Relaxed structures from a DFT study of interstitial F in amorphous In-Ga-Zn oxide (In:Ga:Zn = 1:4:1)

They can include metastable forms and reference structures, such as a clean host or a free molecule. Learned potentials proposed many of the starting structures, and made any amorphous part.

A periodic cell (FGa48In12O102Zn12, charge -1), relaxed in r2SCAN:
175
Lattice="13.0809 0 0 0 13.0809 0 0 0 13.0809" pbc="T T T"
O 5.498 1.417 0.072
O 4.401 8.425 0.089
Ga 1.288 10.978 0.208
O 9.156 1.935 0.525
O 2.149 12.608 0.497
O 9.308 8.607 0.662
O 12.882 1.835 0.781
O 1.424 7.149 0.756
O 3.286 3.781 0.993
Ga 4.88 4.715 1.083
O 4.678 11.267 1.225
Zn 6.599 11.431 1.348
O 7.949 12.866 1.311
O 9.254 5.135 1.367
O 6.396 3.869 1.532
O 12.431 5.781 1.513
O 11.887 8.511 1.472
Ga 11.386 12.222 1.557
In 6.747 1.722 1.659
Ga 4.976 7.992 1.74
O 1.882 9.905 1.668
O 0.028 11.669 1.669
O 6.777 8.306 1.811
O 4.521 6.228 2.144
Ga 10.895 5.085 2.238
Ga 0.328 7.335 2.237
Ga 10.259 9.129 2.171
Ga 1.709 13.047 2.222
Ga 9.789 2.019 2.285
Ga 3.469 10.544 2.376
O 10.386 10.915 2.435
O 3.122 1.275 2.458
Ga 12.772 2.338 2.511
Ga 2.706 3.038 2.538
O 11.143 3.252 2.533
O 10.609 0.444 2.6
Zn 7.8 4.497 2.653
Zn 8.928 12.136 2.873
Zn 0.35 10.192 2.985
O 8.235 2.518 3.072
O 1.007 3.501 3.073
O 4.264 9.041 3.146
O 0.397 0.774 3.281
O 7.222 10.836 3.274
O 5.96 0.855 3.36
Ga 7.413 8.992 3.366
O 2.884 12.014 3.378
O 1.708 6.401 3.53
Ga 3.462 5.885 3.638
O 9.204 8.579 3.569
Ga 4.262 0.249 3.741
O 0.098 8.394 3.745
O 3.675 4.013 3.813
O 10.733 5.745 3.961
O 7.778 5.702 4.104
Zn 9.239 6.916 4.5
Zn 0.716 4.567 4.631
O 0.071 11.214 4.654
O 8.436 12.759 4.659
Zn 7.3 1.611 4.846
Ga 0.08 13.047 4.915
O 6.626 8.583 5.004
Ga 6.928 11.649 4.975
O 6.333 3.333 5.149
O 4.402 6.559 5.067
Ga 1.079 7.552 5.105
O 5.129 12.018 5.082
In 4.492 8.705 5.217
O 3.967 1.396 5.271
Ga 4.523 3.141 5.254
O 12.199 3.507 5.307
Ga 10.882 4.732 5.507
O 11.561 0.577 5.577
Ga 7.43 4.737 5.592
O 2.483 8.617 5.721
Ga 9.784 0.353 5.75
O 9.022 1.98 5.906
O 0.974 5.897 5.951
O 1.107 0.826 6.191
Ga 0.181 10.307 6.234
O 9.176 4.522 6.338
O 9.024 7.537 6.398
O 7.678 10.665 6.447
Ga 4.803 0.234 6.509
O 3.795 4.143 6.647
Ga 7.622 8.78 6.57
O 6.582 0.659 6.678
Ga 4.62 5.791 6.728
O 0.162 8.516 6.695
O 11.525 5.896 6.815
In 12.597 2.162 6.92
O 6.455 5.548 6.929
O 4.71 9.748 7.031
O 1.505 11.204 7.134
O 11.775 10.595 7.335
O 9.684 12.643 7.443
Ga 9.236 2.945 7.452
Ga 0.217 5.501 7.646
Zn 2.072 8.223 7.634
Ga 3.281 10.769 7.585
O 3.592 12.56 7.628
O 0.774 3.724 7.706
Ga 10.174 6.766 7.664
Ga 1.592 13.003 7.823
Ga 8.157 11.707 7.934
F 4.745 1.95 7.953
O 4.054 6.923 8.021
O 12.562 0.417 8.243
In 2.781 3.213 8.232
O 6.949 8.197 8.184
Ga 11.332 12.107 8.156
O 10.878 2.647 8.258
Zn 12.163 8.995 8.37
Ga 6.618 1.265 8.524
O 7.79 2.769 8.529
In 7.396 6.228 8.646
O 1.557 6.624 8.605
O 2.015 1.448 8.839
O 9.365 5.638 8.92
O 10.517 8.135 8.86
In 4.994 8.721 8.944
O 2.817 9.578 8.97
O 6.964 12.549 9
O 8.751 10.537 9.228
O 12.403 5.89 9.312
Ga 3.181 6.276 9.691
O 0.316 8.957 9.847
O 1.589 12.164 9.785
In 11.344 1.281 9.862
O 3.233 4.419 9.865
O 11.073 12.209 9.984
O 6.478 5.259 10.137
Ga 9.463 9.057 10.052
Ga 0.483 7.12 10.206
O 6.122 1.849 10.278
Zn 7.154 3.463 10.324
O 5.393 10.144 10.326
Ga 1.512 10.364 10.35
Ga 1.682 0.799 10.542
In 10.839 5.402 10.508
O 4.587 7.3 10.504
In 7.248 10.892 10.715
O 0.006 1.574 10.968
O 7.99 8.734 11.067
O 9.749 1.344 11.175
O 2.037 6.74 11.181
O 10.746 9.605 11.295
Ga 5.71 6.261 11.48
Ga 11.458 11.294 11.503
Ga 6.007 0.573 11.568
O 4.638 12.444 11.634
O 2.734 1.72 11.73
O 8.443 4.11 11.715
O 7.626 12.716 11.695
O 11.321 3.721 11.792
O 12.461 6.763 11.772
In 3.043 3.759 11.894
O 9.817 6.545 11.864
O 0.12 10.952 11.863
O 2.466 10.002 11.955
Ga 9.709 2.88 12.134
Ga 12.919 2.781 12.343
O 0.992 4.227 12.332
In 4.599 10.423 12.271
O 4.678 5.045 12.365
Zn 2.631 8.019 12.556
Ga 9.023 0.173 12.74
O 7.025 6.715 12.737
In 11.06 8.059 12.658
Ga 8.538 5.631 12.798
O 6.799 10.257 12.844
O 10.621 12.245 12.913
Zn 3.723 0.487 13.004
Ga 0.468 5.848 12.977
Ga 7.617 8.587 12.972

A periodic cell (FGa48In12O102Zn12, charge -1), relaxed in HSE06:
175
Lattice="13.0809 0 0 0 13.0809 0 0 0 13.0809" pbc="T T T"
O 5.509 1.387 0.08
O 4.38 8.431 0.103
Ga 1.276 11.011 0.216
O 9.197 1.919 0.504
O 2.144 12.633 0.526
O 12.858 1.877 0.744
O 9.296 8.592 0.655
O 1.403 7.149 0.771
O 3.281 3.772 1.002
Ga 4.869 4.711 1.092
O 4.683 11.254 1.21
Zn 6.603 11.424 1.332
O 7.943 12.872 1.302
O 9.256 5.131 1.373
O 12.427 5.758 1.523
O 11.851 8.465 1.48
Ga 11.364 12.189 1.544
O 6.371 3.855 1.555
O 13.072 11.621 1.636
In 6.732 1.716 1.669
Ga 4.966 7.988 1.743
O 1.893 9.933 1.665
O 6.763 8.295 1.812
O 4.506 6.226 2.148
Ga 0.303 7.317 2.243
Ga 10.235 9.111 2.167
Ga 9.796 2.001 2.267
Ga 10.89 5.065 2.252
Ga 1.77 13.069 2.254
Ga 3.483 10.544 2.368
O 10.355 10.893 2.416
O 3.143 1.295 2.512
Ga 12.782 2.336 2.478
O 11.145 3.233 2.542
O 10.6 0.42 2.58
Ga 2.711 3.05 2.559
Zn 7.799 4.48 2.653
Zn 8.918 12.135 2.869
O 8.241 2.502 3.043
Zn 0.358 10.194 2.979
O 1.007 3.48 3.084
O 4.267 9.044 3.15
O 0.394 0.756 3.245
O 7.216 10.827 3.276
O 5.973 0.856 3.372
Ga 7.395 8.986 3.364
O 2.926 12.017 3.38
O 1.702 6.381 3.545
O 9.181 8.563 3.559
Ga 3.46 5.887 3.651
O 0.11 8.389 3.737
Ga 4.287 0.255 3.773
O 3.671 4.019 3.837
O 10.724 5.726 3.972
O 7.778 5.68 4.114
Zn 9.23 6.908 4.501
Zn 0.7 4.567 4.637
O 0.087 11.227 4.646
O 8.444 12.736 4.665
Zn 7.298 1.608 4.855
Ga 0.067 13.059 4.895
O 6.613 8.592 5.007
Ga 6.94 11.633 4.979
O 4.4 6.558 5.079
Ga 1.076 7.552 5.105
O 5.152 12.031 5.1
O 6.331 3.333 5.162
In 4.484 8.697 5.216
O 3.986 1.399 5.294
Ga 4.525 3.145 5.273
O 12.193 3.52 5.338
Ga 10.874 4.737 5.531
O 11.556 0.578 5.565
Ga 7.428 4.732 5.605
Ga 9.785 0.342 5.747
O 2.487 8.601 5.715
O 9.022 1.965 5.901
O 0.948 5.908 5.958
O 1.093 0.832 6.176
Ga 0.2 10.325 6.223
O 9.17 4.503 6.349
O 9.011 7.542 6.399
Ga 4.825 0.238 6.526
O 7.674 10.658 6.46
Ga 7.607 8.776 6.573
O 6.595 0.665 6.694
O 3.799 4.143 6.668
Ga 4.618 5.794 6.74
O 0.173 8.538 6.683
O 11.508 5.91 6.828
In 12.601 2.167 6.923
O 6.45 5.543 6.939
O 4.697 9.731 7.03
O 1.531 11.217 7.109
O 11.804 10.62 7.324
Ga 9.235 2.92 7.447
O 9.689 12.628 7.434
Zn 2.075 8.225 7.633
Ga 3.292 10.774 7.59
O 3.605 12.561 7.625
O 0.763 3.739 7.72
Ga 0.207 5.516 7.654
Ga 10.168 6.798 7.669
Ga 1.617 13.012 7.793
Ga 8.161 11.706 7.941
F 4.767 1.951 7.979
O 4.042 6.921 8.029
Ga 11.343 12.121 8.143
O 12.562 0.433 8.234
O 10.875 2.629 8.247
In 2.763 3.244 8.245
O 6.929 8.181 8.179
Zn 12.177 9.016 8.355
Ga 6.623 1.262 8.54
O 7.805 2.752 8.539
In 7.388 6.227 8.647
O 1.549 6.631 8.615
O 2.026 1.46 8.806
O 10.516 8.18 8.838
O 9.359 5.689 8.933
In 4.985 8.713 8.946
O 2.82 9.589 8.968
O 6.964 12.544 8.998
O 8.743 10.548 9.245
O 12.39 5.929 9.315
Ga 3.168 6.287 9.705
O 0.322 8.979 9.842
O 1.599 12.181 9.766
In 11.347 1.279 9.85
O 3.21 4.43 9.882
O 11.096 12.209 9.971
O 6.491 5.253 10.136
Ga 9.481 9.08 10.056
Ga 0.48 7.146 10.211
O 6.145 1.835 10.296
Zn 7.164 3.457 10.326
O 5.4 10.115 10.335
Ga 1.513 10.388 10.353
Ga 1.675 0.82 10.505
In 10.84 5.419 10.499
O 4.601 7.28 10.497
In 7.242 10.878 10.717
O 0.01 1.605 10.933
O 8.015 8.74 11.068
O 9.759 1.341 11.155
O 2.031 6.776 11.182
O 10.764 9.604 11.306
Ga 5.71 6.236 11.477
Ga 11.469 11.298 11.493
Ga 6.025 0.557 11.575
O 4.657 12.427 11.628
O 2.734 1.728 11.699
O 11.314 3.727 11.746
O 8.439 4.095 11.737
O 7.637 12.694 11.693
O 12.463 6.781 11.781
O 0.136 10.992 11.846
In 3.036 3.758 11.903
O 9.831 6.526 11.876
O 2.462 10.028 11.959
Ga 9.718 2.872 12.113
Ga 12.916 2.807 12.306
O 0.994 4.246 12.327
In 4.598 10.411 12.268
O 4.676 5.029 12.373
Zn 2.601 8.047 12.579
Ga 9.028 0.169 12.733
O 7.034 6.706 12.719
In 11.045 8.054 12.661
Ga 8.545 5.621 12.802
O 6.793 10.238 12.836
O 10.614 12.233 12.897
Zn 3.717 0.476 12.957
Ga 0.456 5.857 12.981
Ga 7.616 8.576 12.958
